Relaxed structures: Im-3m V(111) on R3m InGaZnO4(11-20)

6 cells of V(111) on 2 of InGaZnO4(11-20), with [01-1] along [1-10-1]; the film is strained by +5.0% and +1.6% in the plane and −5.0% along its normal. The learned potential PET-MAD placed the film on the substrate, for up to three pairs of terminations. DFT then relaxed up to 6 Å on each side of the interface, with the rest of the substrate held and the rest of the film rigid, and the same atoms of each slab alone.

The interface (Ga22In22O88V84Zn22), relaxed in r2SCAN+rVV10:
238
Lattice="1.911 8.5737 0 -11.4659 0 0 0 0 43.2" pbc="T T F"
O -7.577 4.18 7.352
O -1.844 4.18 7.352
O -7.63 7.833 7.382
O -1.897 7.833 7.382
O -5.42 2.14 7.462
O 0.313 2.14 7.462
O -9.683 5.733 7.495
O -3.95 5.733 7.495
In -9.531 3.436 7.609
In -3.798 3.436 7.609
Ga -7.837 6.018 7.623
Ga -2.104 6.018 7.623
Zn -11.1 0.28 7.721
Zn -5.367 0.28 7.721
O -8.553 2 9.022
O -2.82 2 9.022
In -6.665 3.05 9.023
In -0.932 3.05 9.023
O -4.706 8.067 8.99
O 1.027 8.067 8.99
Zn -6.638 8.566 9.004
Zn -0.905 8.566 9.004
Ga -4.809 6.088 9.104
Ga 0.924 6.088 9.104
O -6.696 6.097 9.167
O -0.963 6.097 9.167
O -4.853 4.138 9.336
O 0.88 4.138 9.336
O -7.678 4.095 10.746
O -1.945 4.095 10.746
O -7.597 8.072 10.716
O -1.864 8.072 10.716
O -5.755 1.94 10.752
O -0.022 1.94 10.752
In -9.554 2.963 10.779
In -3.821 2.963 10.779
Ga -7.65 6.053 10.784
Ga -1.917 6.053 10.784
O -9.55 6.177 10.761
O -3.817 6.177 10.761
Zn -9.534 8.552 10.773
Zn -3.801 8.552 10.773
Zn -8.599 0.006 12.409
Zn -2.867 0.006 12.409
O -8.599 1.974 12.409
O -2.867 1.974 12.409
In -6.688 3.033 12.409
In -0.956 3.033 12.409
O -10.51 4.107 12.409
O -4.777 4.107 12.409
O -6.688 6.074 12.409
Ga -4.777 6.055 12.409
O -0.956 6.074 12.409
Ga 0.956 6.055 12.409
O -4.777 8.024 12.409
O 0.956 8.024 12.409
Zn -5.733 0.006 14.064
Zn 0 0.006 14.064
O -5.733 1.974 14.064
O 0 1.974 14.064
In -9.555 3.033 14.064
In -3.822 3.033 14.064
O -7.644 4.107 14.064
O -1.911 4.107 14.064
O -9.555 6.074 14.064
Ga -7.644 6.055 14.064
O -3.822 6.074 14.064
Ga -1.911 6.055 14.064
O -7.644 8.024 14.064
O -1.911 8.024 14.064
Zn -8.599 0.006 15.719
Zn -2.867 0.006 15.719
O -8.599 1.974 15.719
O -2.867 1.974 15.719
In -6.688 3.033 15.719
In -0.956 3.033 15.719
O -10.51 4.107 15.719
O -4.777 4.107 15.719
O -6.688 6.074 15.719
Ga -4.777 6.055 15.719
O -0.956 6.074 15.719
Ga 0.956 6.055 15.719
O -4.777 8.024 15.719
O 0.956 8.024 15.719
Zn -5.733 0.006 17.373
Zn 0 0.006 17.373
O -5.733 1.974 17.373
O 0 1.974 17.373
In -9.555 3.033 17.373
In -3.822 3.033 17.373
O -7.644 4.107 17.373
O -1.911 4.107 17.373
O -9.555 6.074 17.373
Ga -7.644 6.055 17.373
O -3.822 6.074 17.373
Ga -1.911 6.055 17.373
O -7.644 8.024 17.373
O -1.911 8.024 17.373
Zn -8.599 0.006 19.029
Zn -2.867 0.006 19.029
O -8.599 1.974 19.029
O -2.867 1.974 19.029
In -6.688 3.033 19.029
In -0.956 3.033 19.029
O -10.51 4.107 19.029
O -4.777 4.107 19.029
O -6.688 6.074 19.029
Ga -4.777 6.055 19.029
O -0.956 6.074 19.029
Ga 0.956 6.055 19.029
O -4.777 8.024 19.029
O 0.956 8.024 19.029
O -9.509 6.094 20.628
O -1.923 8.007 20.633
Zn -11.457 0.028 20.696
O -5.689 1.94 20.664
O -0.055 1.973 20.731
In -9.577 2.983 20.661
In -3.801 3.1 20.689
O -7.631 4.097 20.711
O -1.894 4.115 20.689
Ga -7.62 6.048 20.69
O -3.865 6.035 20.743
Ga -1.936 6.038 20.681
O -7.653 8.057 20.651
Zn -3.798 8.541 20.659
Zn -2.71 0.096 22.083
Ga 1.035 6.073 22.233
O -0.822 6.159 22.216
Zn -6.571 8.569 22.183
O -8.599 1.935 22.321
O -2.871 2.023 22.335
In -6.652 2.911 22.279
O 0.901 4.062 22.251
In -0.991 3.069 22.419
O -4.779 4.053 22.409
O -6.761 6.3 22.361
O -4.699 7.963 22.351
O 1.051 8.048 22.449
Ga -4.878 5.963 22.458
O -1.888 8.192 23.651
O -2.082 4.434 23.765
O -9.406 5.793 23.753
In -9.385 3.409 23.914
O -7.316 4.134 23.862
Zn -3.799 8.45 23.964
In -3.889 2.81 24.138
Ga -1.253 6.275 24.055
O -5.99 1.923 24.184
Ga -7.489 5.998 24.219
O -0.506 1.97 24.354
O -4.805 6.096 24.419
Zn 1.161 8.343 24.447
O -8.838 0.464 25.324
V -5.706 7.526 25.42
V -3.477 0.037 25.458
V -10.445 1.533 25.464
V -6.524 3.327 25.497
V -2.16 4.41 25.611
V -9.883 5.91 25.608
V -1.542 2.064 26.034
V -4.806 5.089 26.074
V -5.75 0.917 26.235
V -8.138 7.74 26.236
V -0.665 6.518 26.455
V -8.983 3.645 26.615
V -4.015 2.712 26.931
V -8.173 1.214 26.983
V -7.193 5.57 27.021
V -3.12 7.021 27.029
V 0.991 8.428 27.049
V 0.012 4.076 27.135
V -10.623 1.692 27.799
V -6.447 3.226 27.827
V -5.494 7.469 27.767
V -3.343 0.359 27.859
V -2.384 4.598 27.918
V -9.686 6.023 27.921
V -1.588 2.201 28.636
V -4.764 5.112 28.634
V -5.73 0.84 28.661
V -7.944 7.933 28.674
V -8.894 3.632 28.787
V -0.656 6.528 28.798
V -8.125 1.241 29.521
V -4.018 2.716 29.483
V 0.1 4.105 29.53
V -7.151 5.603 29.517
V -3.082 7.013 29.487
V 1.078 8.45 29.52
V -3.254 0.346 30.313
V -10.601 1.717 30.32
V -6.414 3.192 30.287
V -2.33 4.582 30.3
V -9.62 6.052 30.316
V -5.469 7.467 30.326
V -5.697 0.795 31.071
V -1.556 2.224 31.071
V -8.882 3.653 31.071
V -4.741 5.081 31.071
V -0.601 6.51 31.071
V -7.926 7.939 31.071
V -8.129 1.279 31.884
V -3.989 2.708 31.884
V 0.152 4.137 31.884
V -7.174 5.566 31.884
V -3.033 6.995 31.884
V 1.107 8.424 31.884
V -3.239 0.336 32.722
V -10.565 1.765 32.722
V -6.424 3.194 32.722
V -2.284 4.623 32.722
V -9.609 6.051 32.722
V -5.469 7.481 32.722
V -5.68 0.813 33.572
V -1.539 2.242 33.572
V -8.865 3.671 33.572
V -4.724 5.1 33.572
V -0.584 6.529 33.572
V -7.909 7.958 33.572
V -8.116 1.299 34.475
V -3.975 2.728 34.475
V 0.165 4.157 34.475
V -7.16 5.585 34.475
V -3.02 7.014 34.475
V 1.121 8.443 34.475
V -3.235 0.345 35.01
V -10.56 1.774 35.01
V -6.42 3.203 35.01
V -2.279 4.632 35.01
V -9.605 6.061 35.01
V -5.464 7.49 35.01
V -5.68 0.812 35.764
V -1.54 2.241 35.764
V -8.865 3.67 35.764
V -4.725 5.099 35.764
V -0.584 6.528 35.764
V -7.91 7.957 35.764

The strained slab of Im-3m V(111) alone (V84), relaxed in r2SCAN+rVV10:
84
Lattice="1.911 8.5737 0 -11.4659 0 0 0 0 24" pbc="T T F"
V -3.338 0.354 7.011
V -10.663 1.783 7.011
V -6.523 3.212 7.011
V -2.383 4.641 7.011
V -9.708 6.07 7.011
V -5.567 7.499 7.011
V -5.783 0.839 7.764
V -1.642 2.268 7.764
V -8.968 3.697 7.764
V -4.827 5.126 7.764
V -0.687 6.555 7.764
V -8.012 7.984 7.764
V -8.217 1.323 8.331
V -4.077 2.752 8.331
V 0.064 4.181 8.331
V -7.262 5.61 8.331
V -3.121 7.039 8.331
V 1.019 8.468 8.331
V -3.327 0.37 9.175
V -10.652 1.799 9.175
V -6.512 3.228 9.175
V -2.371 4.657 9.175
V -9.697 6.086 9.175
V -5.556 7.515 9.175
V -5.76 0.844 10.048
V -1.62 2.273 10.048
V -8.945 3.702 10.048
V -4.805 5.131 10.048
V -0.664 6.56 10.048
V -7.99 7.989 10.048
V -8.183 1.32 10.844
V -4.043 2.749 10.844
V 0.098 4.178 10.844
V -7.228 5.607 10.844
V -3.087 7.036 10.844
V 1.053 8.465 10.844
V -3.285 0.361 11.66
V -10.611 1.79 11.66
V -6.47 3.219 11.66
V -2.33 4.648 11.66
V -9.655 6.077 11.66
V -5.515 7.506 11.66
V -5.717 0.831 12.401
V -1.576 2.26 12.401
V -8.902 3.689 12.401
V -4.761 5.118 12.401
V -0.621 6.547 12.401
V -7.946 7.976 12.401
V -8.15 1.316 13.214
V -4.009 2.745 13.214
V 0.131 4.174 13.214
V -7.194 5.603 13.214
V -3.054 7.032 13.214
V 1.087 8.461 13.214
V -3.26 0.372 14.052
V -10.585 1.801 14.052
V -6.444 3.23 14.052
V -2.304 4.659 14.052
V -9.629 6.088 14.052
V -5.489 7.517 14.052
V -5.7 0.85 14.902
V -1.56 2.279 14.902
V -8.885 3.708 14.902
V -4.745 5.137 14.902
V -0.604 6.566 14.902
V -7.93 7.995 14.902
V -8.136 1.335 15.805
V -3.995 2.764 15.805
V 0.145 4.193 15.805
V -7.181 5.622 15.805
V -3.04 7.051 15.805
V 1.101 8.48 15.805
V -3.255 0.382 16.34
V -10.58 1.811 16.34
V -6.44 3.24 16.34
V -2.3 4.669 16.34
V -9.625 6.098 16.34
V -5.484 7.527 16.34
V -5.7 0.849 17.095
V -1.56 2.278 17.095
V -8.885 3.707 17.095
V -4.745 5.136 17.095
V -0.605 6.565 17.095
V -7.93 7.994 17.095
